Relaxed structures: amorphous SiO2/HfO2 with an oxide layer of 75% Li and 25% Be

Each slab has the added oxide between SiO2 below and HfO2 above. Learned potentials melted, quenched and relaxed it. DFT then relaxed only its middle, for up to 12 steps.

A slab (Be2Hf24Li6O101Si24), relaxed in r2SCAN:
157
Lattice="10.5 0 0 0 10.5 0 0 0 28" pbc="T T F"
O 7.487 4.775 5.464
O 4.785 4.361 5.573
O 6.222 2.207 5.736
O 2.153 3.563 5.933
O 9.976 4.324 5.897
O 9.567 6.902 5.929
Si 6.265 3.812 6.022
O 1.538 8.068 6.149
O 0.274 1.742 6.223
Si 8.825 5.439 6.227
O 9.984 9.557 6.318
O 6.051 10.086 6.296
O 8.296 1.01 6.39
Si 0.625 3.317 6.467
Si 3.409 4.463 6.456
O 2.889 5.972 6.478
O 4.306 8.141 6.553
Si 6.728 1.001 6.72
Si 10.488 8.053 6.667
Si 9.77 0.587 6.811
Si 2.859 7.511 6.918
Si 5.507 8.925 7.299
O 6.395 3.799 7.643
O 8.242 5.737 7.713
O 6.797 7.999 7.737
O 0.604 3.731 8.022
O 3.838 4.085 7.99
O 6.477 1.127 8.348
O 0.049 7.833 8.319
O 9.853 0.628 8.418
Si 7.15 6.618 8.53
O 2.609 7.785 8.502
O 4.895 9.647 8.618
Si 5.287 4.387 8.652
O 5.663 5.964 8.718
Si 1.304 8.078 9.357
Si 5.779 0.223 9.503
Si 0.331 3.14 9.531
O 9.21 3.042 9.75
Si 0.093 0.307 9.808
O 1.18 9.627 9.797
O 7.629 7.285 9.907
O 0.931 1.69 9.978
O 5.159 3.827 10.138
O 4.921 1.225 10.471
O 6.888 10.115 10.518
O 7.683 4.984 10.612
O 0.925 4.055 10.745
O 1.589 7.178 10.673
O 9.473 10.458 10.922
Si 8.309 3.566 10.981
Si 5.417 2.622 11.139
O 9.791 6.443 11.073
Si 8.196 6.485 11.18
O 7.083 2.539 11.353
Si 8.087 9.937 11.595
Si 0.586 6.888 11.904
O 8.097 8.37 12.058
O 9.293 3.746 12.292
Si 0.422 4.025 12.293
O 4.83 2.902 12.606
O 0.919 5.519 12.834
O 7.84 6.177 12.762
O 0.446 8.131 12.849
O 7.963 0.293 13.013
Li 6.82 1.843 13.156
O 5.897 7.933 13.183
O 0.96 2.953 13.357
Si 7.468 7.585 13.564
O 4.12 5.818 13.732
O 3.444 8.546 13.684
Si 4.573 7.391 13.917
Be 0.893 8.939 13.997
Li 7.951 5.017 14.241
O 0.486 10.472 14.246
O 6.696 3.299 14.443
Hf 4.709 3.966 14.356
Li 2.14 5.57 14.386
O 8.454 8.493 14.518
Hf 8.996 10.338 14.757
O 7.049 6.582 14.933
Hf 1.22 1.941 15.041
O 3.084 3.151 14.987
O 1.454 8.192 15.268
O 4.91 0.003 15.648
O 9.689 1.777 15.636
O 4.705 7.584 15.566
Hf 3.413 9.267 15.557
Hf 7.751 2.762 16.017
O 8.693 4.576 16.035
O 2.3 0.517 16.144
O 7.551 0.692 16.066
O 5.347 4.89 16.351
O 1.957 5.832 16.418
Hf 6.358 6.781 16.682
Si 1.616 7.406 16.673
O 9.41 9.61 16.766
O 1.27 2.814 17.015
Be 9.478 8.087 17.105
Hf 5.853 0.217 17.318
O 6.078 2.362 17.274
O 8.344 7.082 17.436
O 2.819 8.307 17.363
O 0.352 7.636 17.621
O 6.014 8.638 17.56
Hf 9.195 0.836 17.819
O 8.696 2.824 17.91
Hf 8.94 4.925 17.936
Hf 2.341 1.285 17.973
Hf 2.091 4.488 17.959
O 3.499 2.919 18.24
Hf 5.271 3.981 18.151
O 4.006 0.216 18.49
O 6.986 5.238 18.497
O 0.529 0.45 18.613
O 0.323 5.155 18.626
O 3.802 5.428 18.624
Li 4.382 8.582 18.619
Li 7.627 8.649 18.629
Li 1.347 8.876 18.631
O 7.502 0.183 18.652
O 2.063 4.117 20.269
O 5.565 4.114 20.268
O 9.06 4.116 20.267
O 2.067 9.367 20.273
O 5.561 9.365 20.267
O 9.062 9.364 20.27
O 2.063 1.394 20.465
O 5.561 1.393 20.466
O 9.062 1.391 20.464
O 2.064 6.645 20.464
O 5.563 6.642 20.462
O 9.063 6.644 20.464
Hf 0.312 0.281 20.754
Hf 3.812 0.279 20.755
Hf 7.311 0.28 20.752
Hf 0.312 5.532 20.751
Hf 3.813 5.53 20.75
Hf 7.312 5.53 20.75
Hf 2.063 2.867 21.854
Hf 5.562 2.868 21.855
Hf 9.061 2.868 21.852
Hf 2.065 8.116 21.856
Hf 5.563 8.117 21.852
Hf 9.063 8.117 21.855
O 0.31 4.164 22.225
O 3.814 4.162 22.226
O 7.313 4.164 22.228
O 0.312 9.413 22.23
O 3.816 9.412 22.232
O 7.31 9.413 22.226
O 0.312 1.722 22.279
O 3.811 1.721 22.281
O 7.313 1.722 22.276
O 0.314 6.971 22.278
O 3.814 6.969 22.277
O 7.313 6.971 22.276

A slab (Be2Hf24Li6O101Si24), relaxed in r2SCAN:
157
Lattice="10.5 0 0 0 10.5 0 0 0 27" pbc="T T F"
O 8.751 1.072 5.014
O 0.899 1.515 5.131
O 9.747 3.645 5.222
O 7.981 8.925 5.292
O 6.188 0.344 5.492
O 3.649 1.097 5.546
O 9.071 6.394 5.498
Si 9.928 2.061 5.602
Si 7.746 10.481 5.731
O 7.373 4.471 5.87
Si 8.949 4.845 6.003
Si 2.13 1.106 6.129
Si 8.864 7.868 6.173
Si 5.07 1.144 6.344
O 10.311 8.581 6.252
O 5.533 2.681 6.511
O 1.906 10.106 6.706
Si 6.373 3.944 7.021
O 9.815 1.931 7.231
O 8.029 0.079 7.337
O 2.064 2.247 7.263
O 5.334 5.141 7.362
Si 0.784 9.171 7.389
O 9.45 4.824 7.56
O 8.181 7.773 7.658
O 4.922 0.519 7.844
O 1.421 7.861 8.075
Si 9.256 0.728 8.17
O 7.304 3.575 8.315
O 10.433 10.126 8.401
O 3.167 4.187 8.511
Si 4.35 5.271 8.63
Si 2.384 2.801 8.726
O 3.718 6.763 8.71
Si 8.535 4.483 8.848
Si 7.912 7.44 9.245
Si 2.26 7.223 9.29
Si 4.675 0.775 9.404
O 7.987 5.854 9.424
O 8.588 1.278 9.514
O 3.443 1.823 9.507
O 1.07 2.92 9.548
O 6.387 7.728 9.751
O 6.029 1.212 10.144
O 9.294 3.824 10.064
O 5.131 5.327 10.064
O 1.566 5.957 10.053
O 4.316 9.879 10.1
O 8.885 8.08 10.377
O 2.302 8.349 10.452
Si 7.509 1.503 10.748
Si 0.071 3.156 10.74
Si 5.641 6.711 10.794
Si 3.571 9 11.207
O 10.293 1.781 11.464
O 7.367 2.825 11.586
Si 1.196 5.766 11.64
O 4.505 7.662 11.559
O 10.444 9.587 11.725
O 8.105 0.334 11.815
O 0.559 4.265 11.807
Si 9.624 8.168 11.848
O 6.592 6.178 11.985
O 0.121 6.896 12.021
Si 9.709 0.473 12.221
Li 5.549 2.636 12.328
O 3.355 2.201 12.502
O 3.175 9.873 12.495
Li 8.543 3.796 12.595
Be 3.9 0.805 12.72
O 2.44 5.668 12.667
Li 6.813 9.807 12.918
O 4.974 4.313 13.077
O 5.365 0.798 13.212
O 8.781 8.247 13.238
Si 6.078 5.434 13.354
Li 3.724 6.884 13.382
Hf 2.965 3.798 13.539
Li 1.275 9.959 13.462
O 10.167 0.628 13.719
O 7.428 4.788 14.003
O 1.332 2.936 14.292
O 9.092 2.923 14.295
O 5.411 6.573 14.265
Be 10.415 2.008 14.509
O 6.258 9.27 14.61
O 0.798 8.713 14.762
Si 7.828 3.547 15.003
Hf 5.526 0.597 15.188
O 6.558 2.539 15.286
Hf 9.379 8.164 15.262
O 3.303 4.25 15.532
Hf 5.575 7.874 15.803
O 3.66 1.39 15.852
O 3.551 7.052 15.908
O 0.363 1.413 15.961
O 0.109 6.785 16.095
O 7.505 7.174 16.084
Hf 1.787 2.937 16.334
Hf 1.84 7.98 16.318
O 7.019 0.513 16.563
O 0.102 3.939 16.567
O 7.978 4.086 16.561
O 4.624 9.551 16.571
O 9.392 9.407 16.814
Hf 3.828 5.322 17.32
Hf 7.01 2.266 17.407
O 1.847 9.651 17.372
Hf 0.056 0.383 17.528
O 5.586 4.327 17.5
Hf 3.561 0.398 17.593
Hf 7.173 5.73 17.555
Hf 0.315 5.473 17.657
O 2.215 4.314 17.847
O 5.459 6.882 17.845
Li 7.727 9.968 17.91
O 1.912 6.821 18.023
O 1.89 1.601 18.051
O 5.253 1.588 18.133
O 8.88 1.568 18.104
O 8.981 6.356 18.172
O 0.169 0.29 19.72
O 3.67 0.285 19.717
O 7.174 0.284 19.718
O 0.176 5.541 19.725
O 3.668 5.533 19.722
O 7.169 5.534 19.72
O 0.172 2.818 19.911
O 3.671 2.811 19.914
O 7.173 2.81 19.913
O 0.173 8.066 19.913
O 3.671 8.06 19.916
O 7.173 8.06 19.914
Hf 1.919 1.699 20.2
Hf 5.421 1.697 20.201
Hf 8.923 1.698 20.203
Hf 1.921 6.947 20.208
Hf 5.421 6.947 20.205
Hf 8.923 6.949 20.204
Hf 0.172 4.284 21.305
Hf 3.671 4.282 21.305
Hf 7.172 4.282 21.303
Hf 0.172 9.536 21.304
Hf 3.672 9.534 21.302
Hf 7.173 9.533 21.303
O 1.92 0.328 21.672
O 5.421 0.326 21.674
O 8.92 0.327 21.678
O 1.92 3.134 21.729
O 5.422 3.134 21.728
O 8.924 3.135 21.731
O 1.922 5.577 21.684
O 5.42 5.575 21.678
O 8.919 5.576 21.675
O 1.922 8.387 21.732
O 5.422 8.385 21.728
O 8.923 8.385 21.731

A slab (Be2Hf24Li6O101Si24), relaxed in r2SCAN:
157
Lattice="10.5 0 0 0 10.5 0 0 0 28" pbc="T T F"
O 8.5 3.417 5.104
O 6.526 1.433 5.623
Si 7.221 2.867 6.024
O 3.839 0.305 6.192
O 5.876 3.805 6.237
Si 9.366 3.855 6.494
Si 5.399 0.698 6.589
O 9.153 5.465 6.646
O 0.466 3.497 6.714
O 6.089 9.77 6.857
O 1.533 9.385 7.043
Si 2.679 0.043 7.34
O 3.312 3.668 7.337
O 8.234 2.994 7.376
O 7.688 7.738 7.434
Si 4.943 3.433 7.547
O 1.906 1.447 7.572
Si 1.785 3.06 7.639
O 5.182 1.82 7.779
Si 8.811 6.591 7.767
O 10.291 7.312 7.959
Si 6.584 8.789 8.024
Si 1.046 8.331 8.222
O 5.242 8.067 8.647
O 5.672 4.279 8.727
O 2.461 7.602 8.666
O 3.459 9.999 8.686
O 8.081 5.749 8.964
O 1.367 3.552 9.135
O 7.314 9.8 9.073
Si 3.756 8.474 9.218
O 0.505 9.265 9.436
Li 6.553 2.117 9.602
Si 6.957 4.818 9.73
O 7.563 3.505 10.321
Li 8.88 2.304 10.355
Si 1.542 3.936 10.673
Si 7.483 10.025 10.698
O 10.381 0.83 10.787
O 7.465 1.09 10.792
O 3.922 8.525 10.799
Si 10.356 9.702 10.845
O 1.518 5.542 10.936
O 6.361 5.711 10.949
O 8.839 9.186 10.956
O 2.873 3.258 11.324
O 0.238 3.292 11.351
O 6.469 9.459 11.858
Si 0.154 1.827 12.074
O 0.505 9.151 12.217
Li 7.187 2.163 12.296
Si 4.006 8.057 12.338
Si 5.866 5.559 12.498
Si 1.63 6.105 12.475
O 4.853 4.297 12.589
O 2.571 7.399 12.591
O 9.141 2.066 12.721
O 5.122 6.979 12.716
Si 3.369 3.715 12.822
O 0.181 6.66 12.978
O 1.241 1.359 13.053
O 2.313 4.867 13.275
O 4.359 9.378 13.288
Si 5.975 10.009 13.319
Si 0.056 8.228 13.501
O 6.232 1.057 13.624
O 6.938 5.37 13.677
O 3.499 2.586 13.952
Li 8.023 6.892 14.108
O 9.057 8.514 14.07
Si 9.174 2.297 14.331
Li 0.935 0.256 14.445
O 7.724 2.932 14.711
O 10.259 3.467 14.676
O 1.032 8.58 14.733
O 6.451 9.174 14.663
O 9.495 0.86 14.947
Be 7.408 4.565 15.009
O 3.548 7.318 15.306
Si 3.282 1.868 15.384
O 8.743 5.587 15.421
O 1.009 5.746 15.421
O 4.433 0.685 15.513
Si 10.223 4.826 15.533
Hf 4.46 8.995 15.599
Hf 8.528 9.735 15.723
O 1.834 1.308 15.751
Hf 6.139 2.026 15.871
Hf 1.806 7.395 16.236
O 6.596 4.095 16.402
O 7.254 0.602 16.546
O 3.93 2.902 16.483
O 2.641 9.316 16.735
O 8.084 8.214 17.017
O 10.195 9.872 16.982
O 10.043 4.49 17.124
O 5.185 8.513 17.322
Hf 1.22 0.717 17.593
Hf 8.76 6.195 17.634
O 0.052 7.214 17.559
O 5.836 2.273 18.084
O 6.686 6.248 18.076
O 1.777 2.688 18.16
O 10.034 1.638 18.304
O 2.792 7.114 18.273
O 3.272 0.694 18.353
Hf 6.49 4.243 18.404
Li 7.163 0.863 18.543
Hf 3.735 2.616 18.534
Hf 3.423 9.078 18.62
Hf 6.768 8.281 18.716
Hf 9.932 8.768 18.712
Hf 10.478 3.448 18.768
O 8.471 4.472 19.076
O 4.659 4.482 19.174
Be 2.608 5.926 19.181
O 1.32 9.702 19.154
O 8.21 9.827 19.184
O 1.482 4.92 19.311
O 8.608 7.283 19.302
O 5.193 9.647 19.361
O 3.185 3.305 20.875
O 6.681 3.309 20.877
O 10.187 3.313 20.873
O 3.186 8.557 20.866
O 6.686 8.561 20.87
O 10.185 8.562 20.874
O 3.187 0.584 21.068
O 6.688 0.588 21.063
O 10.187 0.589 21.06
O 3.185 5.831 21.062
O 6.687 5.835 21.065
O 10.184 5.84 21.071
Hf 1.433 4.721 21.357
Hf 4.936 4.716 21.356
Hf 8.437 4.723 21.358
Hf 1.436 9.971 21.352
Hf 4.938 9.97 21.352
Hf 8.437 9.972 21.353
Hf 3.187 7.304 22.45
Hf 3.186 2.054 22.459
Hf 6.687 2.054 22.458
Hf 10.188 2.056 22.455
Hf 6.687 7.307 22.453
Hf 10.187 7.31 22.459
O 1.432 3.348 22.831
O 4.932 3.349 22.835
O 8.438 3.348 22.828
O 1.438 8.6 22.825
O 4.935 8.599 22.824
O 8.436 8.601 22.826
O 1.435 0.906 22.881
O 4.939 0.907 22.88
O 8.437 0.906 22.881
O 1.438 6.158 22.882
O 4.936 6.158 22.876
O 8.434 6.159 22.887

A slab (Be2Hf24Li6O101Si24), relaxed in r2SCAN:
157
Lattice="10.5 0 0 0 10.5 0 0 0 27" pbc="T T F"
O 1.021 2.878 5.176
O 8.848 3.365 5.156
O 9.662 0.844 5.307
O 3.728 3.622 5.342
O 8.934 8.699 5.303
O 1.872 5.429 5.363
O 8.555 5.945 5.386
O 5.6 1.878 5.644
O 6.349 4.383 5.638
Si 10.038 2.383 5.696
Si 2.183 3.877 5.771
Si 7.954 4.515 5.902
O 3.03 7.819 5.99
Si 8.817 10.15 6.038
Si 5.149 3.364 6.09
Si 9.135 7.288 6.105
O 4.617 9.996 6.159
O 7.244 10.468 6.155
Si 1.817 6.752 6.318
O 0.26 7.228 6.283
Si 5.798 0.552 6.535
Si 4.233 8.568 6.825
O 5.679 7.827 7.02
O 10.024 2.492 7.324
O 2.139 3.711 7.392
O 8.171 4.303 7.518
O 8.223 7.359 7.464
O 9.385 9.998 7.539
O 4.959 3.397 7.718
O 2.187 6.271 7.829
O 5.723 0.973 8.117
Si 6.803 7.678 8.189
Si 9.48 3.697 8.266
O 3.749 8.803 8.339
O 1.15 9.013 8.337
O 0.044 4.913 8.368
Si 1.66 4.864 8.425
Si 10.202 9.527 8.821
Si 5.201 2.311 8.865
O 6.969 9.032 9.054
O 6.21 6.609 9.256
Si 2.512 8.761 9.412
O 3.759 2.069 9.524
O 10.344 0.457 9.635
O 8.872 3.003 9.585
O 2.259 4.364 9.834
O 6.324 2.865 9.897
O 9.379 8.618 9.897
Li 8.548 1.143 10.095
O 7.928 5.155 10.346
O 2.806 7.426 10.391
Si 7.854 9.038 10.414
Si 2.809 2.965 10.491
Si 7.648 3.573 10.53
O 2.326 9.863 10.568
Si 6.829 6.283 10.711
O 1.542 2.093 10.929
Si 0.326 1.051 11.094
O 7.637 10.38 11.195
O 7.51 7.683 11.313
O 9.537 1.866 11.581
O 3.767 3.331 11.715
O 5.954 5.736 11.912
Be 1.609 9.562 11.915
O 7.554 3.258 12.111
Si 2.914 7.412 12.058
Li 9.394 7.285 12.227
O 0.416 10.42 12.22
Li 6.235 0.281 12.386
O 1.486 8.117 12.537
O 2.892 5.91 12.673
O 4.11 8.31 12.755
O 4.574 1.156 13.057
O 8.788 5.588 13.062
Li 6.055 7.876 13.079
Si 4.125 2.711 13.169
Hf 8.885 2.014 13.441
Hf 6.834 4.774 13.505
O 5.279 3.623 13.809
O 2.729 3.026 14.025
O 6.248 9.597 13.979
O 2.244 10.119 13.987
O 0.092 2.301 14.168
O 9.878 7.572 14.282
Hf 4.295 9.915 14.267
Hf 2.345 5.16 14.403
Si 9.562 5.957 14.427
O 6.342 6.554 14.515
O 7.85 3.321 14.665
Hf 1.024 8.646 14.677
O 8.148 0.702 14.806
O 0.388 5.128 14.777
Hf 1.675 1.422 15.007
Li 4.507 6.852 15.095
O 2.299 7.173 15.093
Be 7.052 10.064 15.237
O 3.669 0.959 15.624
O 8.483 5.753 15.635
O 3.812 5.061 15.68
O 4.259 8.62 15.821
O 0.348 10.427 15.78
Si 7.159 6.721 15.955
Hf 7.416 2.134 16.225
O 7.736 8.24 16.175
O 6.268 0.446 16.454
O 1.292 2.141 16.805
O 0.926 8.221 16.863
O 5.878 3.024 16.989
O 6.205 5.995 17.021
Hf 2.964 8.152 17.223
Hf 4.532 1.221 17.388
Hf 4.681 4.707 17.425
Hf 9.478 8.185 17.404
Hf 10.331 1.087 17.497
O 8.915 2.517 17.505
Li 9.63 4.775 17.644
O 9.002 10.035 17.942
O 3.62 2.948 17.966
O 3.467 6.399 17.955
O 8.926 6.464 18.005
O 3.399 10.018 17.962
O 4.818 1.19 19.588
O 10.065 1.187 19.568
O 4.816 4.689 19.587
O 10.065 4.682 19.572
O 4.818 8.184 19.586
O 10.066 8.188 19.57
O 2.289 1.186 19.775
O 7.536 1.183 19.772
O 2.291 4.683 19.778
O 7.536 4.685 19.765
O 2.292 8.188 19.777
O 7.537 8.183 19.762
Hf 8.656 6.434 20.05
Hf 8.654 9.934 20.049
Hf 3.408 2.934 20.073
Hf 8.654 2.935 20.05
Hf 3.408 6.436 20.07
Hf 3.406 9.937 20.07
Hf 0.813 1.184 21.158
Hf 6.072 1.183 21.169
Hf 0.817 4.681 21.16
Hf 6.073 4.684 21.167
Hf 0.817 8.185 21.158
Hf 6.074 8.181 21.165
O 4.778 2.938 21.547
O 10.023 2.934 21.525
O 4.777 6.436 21.546
O 10.024 6.435 21.524
O 4.777 9.937 21.542
O 10.021 9.94 21.524
O 1.965 2.932 21.594
O 7.221 2.935 21.583
O 1.963 6.434 21.587
O 7.221 6.434 21.581
O 1.962 9.935 21.591
O 7.22 9.928 21.583

A slab (Be2Hf24Li6O101Si24), relaxed in r2SCAN:
157
Lattice="10.5 0 0 0 10.5 0 0 0 28" pbc="T T F"
O 0.058 4.29 5.461
O 0.013 8.662 5.453
O 8.322 10.027 5.531
O 9.067 2.102 5.569
O 1.52 6.485 5.703
O 8.272 7.332 5.726
O 2.605 4.09 5.826
O 2.578 8.879 5.792
O 6.614 1.457 5.85
O 8.034 4.657 5.923
Si 9.26 3.594 6.13
Si 9.034 8.709 6.102
Si 8.101 0.973 6.205
Si 1.323 4.971 6.2
Si 1.286 8.006 6.181
O 4.821 10.1 6.216
O 4.25 2.17 6.31
O 4.728 7.453 6.347
O 4.949 4.838 6.648
Si 3.943 8.838 6.643
Si 5.319 1.043 6.706
Si 3.852 3.66 6.738
Si 8.076 6.075 6.73
Si 5.199 6.271 7.353
O 6.773 6.34 7.614
O 9.481 3.463 7.747
O 9.126 8.83 7.727
O 8.233 0.871 7.828
O 1.112 4.947 7.828
O 9.29 6.03 7.811
O 1.049 8.034 7.793
O 3.565 8.89 8.222
O 5.707 0.946 8.296
O 3.523 3.583 8.298
Si 10.117 4.784 8.451
Si 10.39 8.672 8.729
O 4.507 6.543 8.8
Si 7.152 0.854 9.047
O 1.491 1.993 9.075
O 0.413 10.149 9.155
Si 3.775 7.837 9.443
Si 2.775 2.907 9.524
O 6.898 9.971 9.896
O 9.848 4.811 10.024
Si 0.899 0.859 10.081
O 3.993 1.966 10.096
O 7.118 4.761 10.12
O 2.439 7.334 10.131
O 7.521 1.919 10.199
O 10.364 7.875 10.15
O 4.899 8.302 10.53
Li 5.63 5.777 10.63
Li 5.901 3.432 10.658
O 2.357 3.839 10.775
O 10.093 1.383 10.873
Si 8.462 4.801 10.944
O 2.115 0.556 11.134
Si 1.163 7.493 11.138
Si 5.85 9.498 11.071
Si 8.667 1.889 11.395
Si 3.593 1.175 11.466
O 4.828 0.142 11.659
O 4.739 4.543 11.693
O 8.714 3.422 11.855
O 0.753 6.25 12.002
Si 3.349 3.924 12.135
O 1.694 8.69 12.111
O 8.354 5.897 12.151
O 6.766 9.123 12.341
Li 8.356 7.794 12.456
O 8.188 0.937 12.624
O 3.532 2.318 12.605
Be 1.038 5.194 13.022
Be 6.932 10.441 13.149
O 2.496 4.693 13.281
O 10.178 9.03 13.563
Si 1.353 8.898 13.69
O 10.455 4.604 14.007
Hf 8.418 5.252 14.123
Li 3.162 6.193 14.305
O 7.698 3.253 14.418
O 1.79 10.269 14.434
O 6.598 0.468 14.503
O 8.577 7.285 14.454
O 1.897 7.622 14.534
Hf 8.324 1.414 14.723
Si 9.406 8.586 14.92
O 6.675 5.462 15.211
O 10.187 1.844 15.671
O 8.553 9.764 15.652
Hf 0.589 3.8 15.781
O 2.248 2.408 15.946
O 8.959 4.677 16.125
O 3.242 6.016 16.146
O 0.042 8.476 16.09
Li 6.732 7.094 16.151
Hf 1.577 0.238 16.384
Hf 7.023 3.891 16.389
Li 6.484 0.481 16.45
O 0.684 5.638 16.587
O 7.751 1.928 16.667
Hf 1.742 7.357 16.713
O 2.741 9.194 16.931
O 5.108 3.86 17.132
O 4.767 0.725 17.159
O 8.275 7.176 17.23
Hf 3.625 2.393 17.361
O 5.237 7.443 17.443
O 10.432 0.038 17.664
O 10.458 3.548 17.739
Hf 9.528 1.839 17.765
Hf 4.166 5.707 17.804
Hf 9.023 8.899 17.75
Hf 9.543 5.724 17.927
Hf 4.891 9.329 17.985
O 6.978 9.932 18.003
O 2.349 1.046 18.186
O 7.557 4.231 18.381
O 0.135 7.499 18.357
O 2.9 3.952 18.49
O 2.674 6.787 18.62
O 8.418 1.496 19.386
O 0.478 1.909 19.589
O 3.64 9.624 19.551
O 0.287 5.207 19.689
O 8.543 6.275 19.74
O 8.715 9.106 19.796
O 5.126 5.489 19.856
O 6.03 8.864 19.938
Hf 1.919 0.313 20.137
Hf 1.633 3.658 20.102
Hf 6.617 3.971 20.123
Hf 7.059 0.209 20.205
O 5.923 2.049 20.278
Hf 1.525 6.92 20.359
O 1.067 8.889 20.474
O 2.946 2.209 20.629
Hf 7.197 7.393 20.885
Hf 9.617 1.894 21.048
O 2.561 5.115 21.108
O 8.251 3.389 21.169
Hf 9.406 5.202 21.265
Hf 4.405 9.029 21.34
Hf 9.79 9.173 21.506
O 7.128 5.465 21.571
O 3.109 7.443 21.566
O 0.438 0.445 21.658
O 8.439 0.351 21.713
Hf 4.532 1.8 21.711
O 0.213 3.583 21.69
Hf 4.415 5.702 21.671
O 5.723 0.11 21.831
O 10.489 6.862 21.751
O 3.21 0.091 21.87
O 5.494 7.415 22.104
O 4.863 3.75 22.185
O 8.256 8.151 22.278

A slab (Be2Hf24Li6O101Si24), relaxed in r2SCAN:
157
Lattice="10.5 0 0 0 10.5 0 0 0 27" pbc="T T F"
O 4.976 3.59 5.055
O 7.311 4.863 5.107
O 5.118 6.359 5.116
O 6.064 8.851 5.168
O 5.819 0.955 5.257
O 8.28 0.032 5.388
O 0.345 1.408 5.434
O 8.697 2.614 5.361
O 3.318 1.573 5.534
Si 5.746 4.946 5.572
Si 4.845 2.131 5.807
Si 5.002 7.804 5.845
O 3.46 8.271 5.771
Si 6.719 10.214 5.792
Si 9.296 1.217 5.938
Si 8.514 4.124 5.919
O 9.864 5.05 5.865
Si 1.825 1.175 6.112
O 1.703 10.051 6.117
O 1.164 7.209 6.323
Si 2.095 8.552 6.597
Si 0.31 5.913 6.897
O 5.679 4.941 7.204
O 5.481 2.404 7.317
O 1.847 2.175 7.4
O 7.958 3.794 7.416
O 5.318 7.782 7.445
O 6.62 9.999 7.43
O 9.252 0.925 7.567
O 1.253 4.799 7.629
Si 6.4 3.652 7.888
O 9.771 6.56 7.922
O 2.117 8.838 8.196
Si 1.799 3.466 8.378
Li 4.018 5.46 8.433
Si 5.643 9.071 8.379
O 8.858 8.914 8.596
O 3.26 3.885 8.731
O 4.357 10.012 8.697
Si 9.041 0.054 8.915
Si 9.553 7.57 9.191
O 6.31 3.588 9.481
O 0.794 2.922 9.594
O 7.734 0.609 9.736
Si 2.072 8.142 9.704
O 10.407 0.366 9.788
O 5.972 6.154 9.782
O 6.312 8.643 9.774
O 2.582 1.079 10.008
O 2.829 6.695 10.012
O 0.481 7.864 9.954
Si 3.773 0.016 10.115
Si 1.018 1.468 10.296
O 8.444 7.054 10.281
Si 5.816 4.7 10.532
Si 6.852 7.307 10.549
O 2.942 9.166 10.665
O 5.118 0.611 10.842
O 4.248 4.581 10.909
Si 6.766 0.748 11.039
Si 3.23 5.758 11.343
O 7.11 2.199 11.749
O 6.739 4.851 11.808
O 0.896 1.598 11.914
O 1.884 5.208 12.059
O 6.398 7.46 12.114
O 7.183 10.187 12.166
Li 9.937 2.73 12.446
O 4.079 6.587 12.444
Be 4.898 7.855 12.444
Be 2.059 1.725 12.914
O 4.628 9.074 13.277
Si 7.32 2.336 13.362
O 3.191 0.861 13.539
Si 1.473 4.501 13.467
O 2.236 3.077 13.621
O 10.38 4.307 13.58
Hf 6.033 5.431 13.57
O 4.682 4.071 13.663
O 8.812 1.906 13.823
Hf 6.296 9.893 13.901
O 6.081 1.488 14.044
O 7.365 3.845 14.011
Hf 4.125 2.47 14.622
O 2.696 7.833 14.571
O 7.628 8.729 14.639
Li 10.159 0.933 14.743
O 2.038 5.332 14.775
Hf 3.046 9.738 14.774
O 1.098 10.235 15.143
Hf 9.13 3.759 15.234
O 7.21 6.09 15.22
O 4.739 6.263 15.222
Si 3.121 6.472 15.256
O 4.971 10.102 15.631
O 0.144 2.59 15.779
O 0.238 7.585 15.765
Hf 8.717 7.618 15.821
O 5.289 3.118 16.109
O 2.927 2.08 16.254
O 9.515 5.4 16.393
O 8.102 2.763 16.634
O 9.17 9.39 16.781
Hf 6.069 6.223 16.886
O 2.815 6.362 16.856
Hf 0.638 9.455 16.923
O 2.827 9.46 16.946
Hf 0.808 6.112 17.094
Hf 1.342 2.448 17.275
Hf 6.438 2.65 17.505
O 7.696 7.215 17.518
Hf 4.644 9.721 17.568
O 5.212 7.834 17.883
O 0.785 0.715 18.074
O 5.893 0.757 18.127
O 1.006 4.304 18.076
O 6.301 4.615 18.101
O 0.774 7.759 18.203
Li 8.451 5.723 18.42
Li 8.383 9.294 18.408
Li 3.442 6.883 18.467
O 4.525 2.582 19.784
O 9.776 2.578 19.783
O 4.527 6.075 19.778
O 9.775 6.08 19.778
O 4.525 9.591 19.776
O 9.773 9.59 19.774
O 1.8 2.58 19.982
O 7.051 2.577 19.972
O 1.798 6.077 19.975
O 7.049 6.073 19.979
O 1.798 9.582 19.972
O 7.047 9.576 19.976
Hf 0.682 0.83 20.267
Hf 5.932 0.827 20.264
Hf 0.684 4.327 20.27
Hf 5.932 4.324 20.269
Hf 0.685 7.83 20.262
Hf 5.938 7.825 20.265
Hf 3.269 2.579 21.369
Hf 8.515 2.575 21.365
Hf 3.27 6.077 21.361
Hf 8.52 6.074 21.364
Hf 3.269 9.582 21.359
Hf 8.52 9.579 21.361
O 4.558 0.83 21.738
O 9.807 0.827 21.739
O 4.56 4.329 21.742
O 9.808 4.329 21.738
O 4.562 7.831 21.731
O 9.812 7.831 21.731
O 2.116 0.827 21.793
O 7.365 0.827 21.79
O 2.119 4.331 21.796
O 7.368 4.323 21.794
O 2.123 7.83 21.784
O 7.373 7.825 21.79
